Relaxed surfaces of Ba2SrIn2O6 (C2/m)

Miller indices refer to the conventional cell with roughly a = 21.8 Å, b = 4.1 Å, c = 8.3 Å, beta = 101.0°. A slab's termination, or an adsorbate's site, needn't be the most stable one. Unless it was free, the lattice is the bulk crystal's, which may come from another functional.

A (110) slab (12 Ba, 12 In, 36 O and 6 Sr atoms), relaxed in r2SCAN:
66
Lattice="8.3417 0 0 -2.083 10.8891 0 0 0 27.4292" pbc="T T F"
O 0.001 1.408 7.788
O 4.166 1.553 7.914
In 2.033 1.916 8.192
In 6.306 1.936 8.159
O 6.366 3.785 9
Ba 2.056 6.289 8.964
O 1.966 3.757 9.07
O -0.042 7.868 9.182
O 4.209 7.874 9.189
Sr 6.278 6.154 9.371
Ba 6.25 9.962 9.403
Ba 2.101 10.052 9.46
O 2.093 0.644 9.869
O 6.249 0.704 9.869
Ba 4.188 3.092 10.48
Sr -0.028 3.186 10.59
O -0.197 5.481 11.157
O 4.411 5.481 11.168
In 4.198 7.547 11.294
In -0.018 7.557 11.292
O 2.087 7.906 11.273
O 6.263 8.041 11.305
O -0.005 0.491 11.866
O 4.173 0.567 11.91
In 2.051 0.893 12.016
In 6.288 0.902 12.02
O 1.94 2.926 12.488
O 6.388 2.937 12.515
Ba 2.069 5.448 13.03
Sr 6.286 5.365 13.049
O 0.014 7.545 13.423
O 4.161 7.561 13.429
Ba 2.088 9.283 13.715
Ba 6.259 9.283 13.715
O 2.098 0.115 14
O 6.245 0.132 14.006
Ba 4.19 2.229 14.399
Sr -0.027 2.311 14.38
O -0.129 4.74 14.915
O 4.318 4.751 14.942
In -0.03 6.775 15.409
In 4.208 6.784 15.414
O 2.085 7.11 15.519
O 6.264 7.186 15.563
In 2.061 0.13 16.136
In 6.277 0.12 16.137
O 6.254 10.524 16.125
O 2.088 10.66 16.156
O 1.847 2.195 16.261
O 6.456 2.195 16.272
Sr 6.287 4.491 16.84
Ba 2.07 4.585 16.949
O 0.009 6.973 17.56
O 4.165 7.033 17.56
Ba 2.074 8.514 17.969
Ba 6.267 8.604 18.026
Sr -0.02 1.523 18.058
O -0.033 10.692 18.24
O 4.217 10.697 18.248
O -0.107 3.891 18.43
O 4.292 3.92 18.359
Ba 4.202 1.388 18.465
In 4.226 5.761 19.237
In -0.047 5.741 19.27
O 2.092 6.124 19.516
O 6.258 6.269 19.641

A (001) slab (8 Ba, 8 In, 24 O and 4 Sr atoms), relaxed in r2SCAN with the first 19 atoms held:
44
Lattice="4.1821 0 0 2.0911 10.8875 0 0 0 31.4643" pbc="T T F"
In 4.182 9.89 12.103
O 4.182 7.873 12.593
Sr 4.182 5.494 12.977
O 2.091 3.345 13.362
Ba 4.182 1.596 13.695
O 4.182 10.735 14.028
Sr 2.091 8.585 14.413
O 2.091 6.206 14.797
In 2.091 4.189 15.288
O 4.182 3.831 15.377
O 4.182 0.218 16.088
In 4.182 10.705 16.135
O 4.182 8.665 16.442
Ba 4.182 6.231 17.029
O 2.091 4.21 17.43
Ba 4.182 2.394 17.789
O 2.091 0.578 18.147
Ba 2.091 9.444 18.549
O 2.091 7.01 19.136
O 2.091 9.464 7.815
In 4.182 8.987 8.102
O 4.182 7.092 8.835
Ba 4.182 4.587 9.027
O 2.091 2.844 9.168
Ba 4.182 0.804 9.494
O 4.182 10.063 9.928
Ba 2.091 7.771 10.456
O 2.091 5.365 11.072
O 4.182 2.869 11.274
In 2.091 3.297 11.256
O 2.091 10.263 11.974
In 2.091 4.945 19.49
O 4.182 4.571 19.581
O 4.182 1.108 20.24
In 2.091 0.702 20.281
O 4.182 9.511 20.52
Sr 4.182 7.189 20.996
O 2.091 4.641 21.624
Ba 4.182 3.123 22.109
Sr 2.091 10.202 22.252
O 2.091 1.001 22.371
O 2.091 7.805 22.393
In 2.091 5.968 23.26
O 4.182 5.569 23.546

A (10-1) slab (12 Ba, 12 In, 36 O and 6 Sr atoms), relaxed in r2SCAN:
66
Lattice="4.1821 0 0 0 21.7769 0 0 0 27.385" pbc="T T F"
O 2.091 13.174 7.818
O 0 2.29 7.922
In 0 13.652 8.098
In 2.091 2.677 8.245
O 0 15.524 8.906
O 2.091 4.506 9.127
Ba 2.091 7.028 9.086
O 0 8.801 9.184
O 2.091 19.511 9.164
Sr 0 17.897 9.259
Ba 2.091 10.853 9.444
Ba 0 21.629 9.362
O 2.091 1.319 9.845
O 0 12.489 9.87
Ba 2.091 14.768 10.47
Sr 0 3.986 10.55
O 0 6.286 11.111
O 2.091 17.184 11.085
In 0 8.367 11.272
O 2.091 8.721 11.284
In 2.091 19.255 11.276
O 0 19.67 11.279
O 0 1.448 11.866
O 2.091 12.177 11.877
In 2.091 1.726 11.951
In 0 12.577 12.044
O 2.091 3.794 12.376
O 0 14.575 12.618
Sr 2.091 6.218 12.943
Ba 0 17.108 13.07
O 0 8.386 13.384
O 2.091 19.242 13.43
Ba 2.091 10.089 13.693
Ba 0 20.977 13.693
O 2.091 0.935 13.955
O 0 11.791 14.001
Ba 0 3.07 14.315
Sr 2.091 13.959 14.442
O 0 5.602 14.767
O 2.091 16.384 15.009
In 0 7.601 15.341
In 2.091 18.451 15.434
O 2.091 8.001 15.508
O 0 18.73 15.519
O 0 0.507 16.106
In 2.091 0.922 16.109
O 2.091 11.457 16.101
In 0 11.81 16.113
O 2.091 2.993 16.3
O 0 13.891 16.274
Sr 0 16.191 16.835
Ba 2.091 5.41 16.915
O 0 7.688 17.515
O 2.091 18.859 17.54
Ba 2.091 9.325 17.941
Ba 0 20.325 18.023
Sr 0 2.281 18.126
O 2.091 0.666 18.221
O 0 11.377 18.201
Ba 2.091 13.15 18.299
O 2.091 15.672 18.258
O 0 4.653 18.479
In 2.091 17.501 19.14
In 0 6.525 19.287
O 0 17.887 19.463
O 2.091 7.004 19.567

A (010) slab (20 Ba, 20 In, 60 O and 10 Sr atoms), relaxed in r2SCAN with the first 22 atoms held:
110
Lattice="8.3417 0 0 -4.1661 21.3728 0 0 0 24.1643" pbc="T T F"
Ba 0 0 12.082
Ba 4.171 0 12.082
O 2.085 1.81 12.082
O 6.263 1.872 12.082
Ba 4.183 3.911 12.082
Sr -0.042 3.964 12.082
O -0.119 6.372 12.082
O 4.293 6.413 12.082
In -0.024 8.446 12.082
In 4.204 8.474 12.082
O 2.083 8.835 12.082
O 6.266 8.906 12.082
O -2.09 12.466 12.082
O 2.092 12.538 12.082
In -0.028 12.899 12.082
In 4.199 12.927 12.082
O -0.117 14.96 12.082
O 4.295 15.001 12.082
Sr 4.217 17.409 12.082
Ba -0.007 17.461 12.082
O -2.088 19.501 12.082
O 2.091 19.563 12.082
Ba 0 0 7.775
Ba 4.171 0 7.83
O 6.252 1.965 7.847
O 2.094 8.568 7.829
O 6.256 8.663 7.808
O -2.08 12.71 7.808
O 2.082 12.805 7.829
O -2.077 19.408 7.847
O 2.097 1.881 7.853
O 2.079 19.492 7.853
Ba 4.188 3.806 8.011
In -0.025 8.178 7.982
In 4.204 8.188 8.02
In -0.028 13.184 8.02
In 4.2 13.195 7.982
Ba -0.012 17.567 8.011
Sr -0.028 3.859 8.358
O -0.09 6.186 8.401
O 4.265 15.187 8.401
Sr 4.203 17.514 8.358
O 4.275 6.198 8.497
O -0.1 15.175 8.497
Ba -2.083 10.686 9.844
Ba 2.088 10.686 9.839
O -0.011 1.61 9.893
O 4.175 1.703 9.927
O 0 19.67 9.927
O 4.186 19.763 9.893
In 2.061 2.07 9.97
In 6.273 2.092 9.972
O 0.002 8.876 9.968
O 4.169 8.942 9.981
O 0.006 12.431 9.981
O 4.174 12.497 9.968
In -2.097 19.281 9.972
In 2.114 19.303 9.97
O 1.896 4.136 10.07
O 6.423 4.172 10.096
Sr 6.29 6.621 10.075
Ba 2.071 6.695 10.066
Ba 2.105 14.678 10.066
Sr -2.115 14.752 10.075
O -2.247 17.201 10.096
O 2.279 17.237 10.07
O 1.896 4.136 14.094
O 6.423 4.172 14.068
Sr 6.29 6.621 14.09
Ba 2.071 6.695 14.098
Ba 2.105 14.678 14.098
Sr -2.115 14.752 14.09
O -2.247 17.201 14.068
O 2.279 17.237 14.094
O 4.175 1.703 14.238
In 2.061 2.07 14.195
In 6.273 2.092 14.192
O 0.002 8.876 14.196
O 4.169 8.942 14.183
O 0.006 12.431 14.183
O 4.174 12.497 14.196
In -2.097 19.281 14.192
In 2.114 19.303 14.195
O 0 19.67 14.238
O -0.011 1.61 14.271
Ba -2.083 10.686 14.32
Ba 2.088 10.686 14.325
O 4.186 19.763 14.271
O 4.275 6.198 15.667
O -0.1 15.175 15.667
Sr -0.028 3.859 15.806
O -0.09 6.186 15.764
O 4.265 15.187 15.764
Sr 4.203 17.514 15.806
In 4.204 8.188 16.145
In -0.028 13.184 16.145
Ba 4.188 3.806 16.153
In -0.025 8.178 16.182
In 4.2 13.195 16.182
Ba -0.012 17.567 16.153
Ba 4.171 0 16.334
O 2.097 1.881 16.311
O 6.252 1.965 16.318
O 2.094 8.568 16.335
O 2.082 12.805 16.335
O -2.077 19.408 16.318
O 2.079 19.492 16.311
Ba 0 0 16.389
O 6.256 8.663 16.356
O -2.08 12.71 16.356

A (110) slab with CO added as an adsorbate (12 Ba, 1 C, 12 In, 37 O and 6 Sr atoms), relaxed in r2SCAN with the first 34 atoms held:
68
Lattice="8.3417 0 0 -2.083 10.8891 0 0 0 27.4292" pbc="T T F"
O 0.001 1.408 6.538
O 4.166 1.553 6.663
In 2.033 1.916 6.942
In 6.306 1.936 6.909
O 6.366 3.785 7.75
Ba 2.056 6.288 7.715
O 1.966 3.757 7.82
O -0.042 7.869 7.932
O 4.208 7.875 7.939
Sr 6.278 6.154 8.121
Ba 6.25 9.962 8.153
Ba 2.101 10.052 8.21
O 2.094 0.644 8.62
O 6.249 0.704 8.619
Ba 4.188 3.092 9.23
Sr -0.028 3.185 9.34
O -0.197 5.481 9.907
O 4.411 5.482 9.918
In 4.198 7.547 10.044
In -0.019 7.557 10.042
O 2.087 7.906 10.023
O 6.263 8.042 10.055
O -0.005 0.492 10.616
O 4.174 0.566 10.66
In 2.051 0.893 10.766
In 6.288 0.902 10.77
O 1.941 2.926 11.238
O 6.388 2.937 11.265
Ba 2.069 5.448 11.78
Sr 6.286 5.366 11.799
O 0.013 7.544 12.173
O 4.161 7.561 12.179
Ba 2.088 9.283 12.465
Ba 6.259 9.283 12.465
O 6.242 0.087 12.726
O 2.091 0.138 12.75
Ba 4.175 2.236 13.127
Sr -0.009 2.329 13.111
O -0.126 4.757 13.635
O 4.302 4.774 13.675
In -0.017 6.778 14.186
In 4.201 6.802 14.193
O 2.081 7.139 14.276
O 6.277 7.198 14.393
In 6.275 0.128 14.844
In 2.052 0.173 14.874
O 6.441 2.193 14.93
O 6.253 10.548 14.864
O 2.082 10.727 14.879
O 1.853 2.244 15.031
Sr 6.249 4.462 15.457
Ba 2.06 4.613 15.784
O 0.125 6.88 16.382
O 4.108 7.003 16.351
Ba 2.077 8.669 16.687
Sr -0.057 1.532 16.792
Ba 6.284 8.645 16.79
O -0.034 10.692 16.958
O 4.21 10.719 16.954
O -0.296 3.866 17.096
O 4.38 3.967 17.1
Ba 4.211 1.452 17.201
In -0.321 5.656 18.049
In 4.428 5.772 18.087
O 6.272 6.492 18.608
O 1.64 5.23 18.843
C 2.42 6.257 18.952
O 1.988 7.408 19.111

A (110) slab with CO added as an adsorbate (12 Ba, 1 C, 12 In, 37 O and 6 Sr atoms), relaxed in r2SCAN with the first 34 atoms held:
68
Lattice="8.3417 0 0 -2.083 10.8891 0 0 0 27.4292" pbc="T T F"
O 0.001 1.408 6.538
O 4.166 1.553 6.663
In 2.033 1.916 6.942
In 6.306 1.936 6.909
O 6.366 3.785 7.75
Ba 2.056 6.288 7.715
O 1.966 3.757 7.82
O -0.042 7.869 7.932
O 4.208 7.875 7.939
Sr 6.278 6.154 8.121
Ba 6.25 9.962 8.153
Ba 2.101 10.052 8.21
O 2.094 0.644 8.62
O 6.249 0.704 8.619
Ba 4.188 3.092 9.23
Sr -0.028 3.185 9.34
O -0.197 5.481 9.907
O 4.411 5.482 9.918
In 4.198 7.547 10.044
In -0.019 7.557 10.042
O 2.087 7.906 10.023
O 6.263 8.042 10.055
O -0.005 0.492 10.616
O 4.174 0.566 10.66
In 2.051 0.893 10.766
In 6.288 0.902 10.77
O 1.941 2.926 11.238
O 6.388 2.937 11.265
Ba 2.069 5.448 11.78
Sr 6.286 5.366 11.799
O 0.013 7.544 12.173
O 4.161 7.561 12.179
Ba 2.088 9.283 12.465
Ba 6.259 9.283 12.465
O 6.24 0.09 12.73
O 2.092 0.142 12.754
Ba 4.187 2.234 13.14
Sr 0.013 2.327 13.098
O -0.098 4.767 13.641
O 4.317 4.761 13.651
In -0.019 6.796 14.187
In 4.197 6.779 14.187
O 2.091 7.15 14.276
O 6.256 7.178 14.389
In 6.294 0.132 14.849
In 2.049 0.168 14.882
O 6.535 2.191 14.928
O 6.261 10.501 14.868
O 2.089 10.748 14.895
O 1.824 2.236 15.03
Sr 6.332 4.458 15.448
Ba 2.061 4.604 15.774
O 0.079 6.924 16.356
O 4.054 6.933 16.372
Ba 2.067 8.65 16.678
Sr -0.045 1.562 16.796
Ba 6.259 8.641 16.8
O 4.446 3.88 16.997
O -0.042 10.689 16.967
O 4.221 10.714 16.956
Ba 4.212 1.403 17.236
O -0.215 3.926 17.159
In 4.49 5.662 17.991
In -0.256 5.728 18.128
O 6.236 6.466 18.6
O 2.556 5.221 18.831
C 1.763 6.236 18.959
O 2.18 7.394 19.112
